Relaxed crystal structures

NaLiHgS2 (P3m1), relaxed in r2SCAN:
{"group": "P3m1", "cell": {"a": 4.129, "c": 6.994}, "sites": [["Na", "1a", 0, 0, 0], ["Li", "1b", "1/3", "2/3", 0.3126], ["Hg", "1c", "2/3", "1/3", 0.5936], ["S", "1b", "1/3", "2/3", 0.7447], ["S", "1c", "2/3", "1/3", 0.2346]]}

KLiHgS2 (P3m1), relaxed in r2SCAN:
{"group": "P3m1", "cell": {"a": 4.213, "c": 7.647}, "sites": [["K", "1a", 0, 0, 0], ["Li", "1b", "1/3", "2/3", 0.3426], ["Hg", "1c", "2/3", "1/3", 0.5948], ["S", "1b", "1/3", "2/3", 0.7222], ["S", "1c", "2/3", "1/3", 0.2671]]}

LiAgMgS2 (P3m1), relaxed in r2SCAN:
{"group": "P3m1", "cell": {"a": 3.892, "c": 6.681}, "sites": [["Mg", "1a", 0, 0, 0], ["Li", "1b", "1/3", "2/3", 0.355], ["Ag", "1c", "2/3", "1/3", 0.5996], ["S", "1b", "1/3", "2/3", 0.7983], ["S", "1c", "2/3", "1/3", 0.2241]]}

NaLiPdS2 (Imm2), relaxed in r2SCAN:
{"group": "Imm2", "cell": {"a": 5.16, "b": 3.558, "c": 11.138}, "sites": [["Pd", "2a", 0, 0, 0], ["Na", "2a", 0, 0, 0.6666], ["Li", "2a", 0, 0, 0.3019], ["S", "2b", 0, 0.5, 0.1406], ["S", "2b", 0, 0.5, 0.8621]]}

KLiZnS2 (P3m1), relaxed in r2SCAN:
{"group": "P3m1", "cell": {"a": 4.007, "c": 7.467}, "sites": [["K", "1a", 0, 0, 0], ["Li", "1b", "1/3", "2/3", 0.355], ["Zn", "1c", "2/3", "1/3", 0.5877], ["S", "1b", "1/3", "2/3", 0.6965], ["S", "1c", "2/3", "1/3", 0.2808]]}
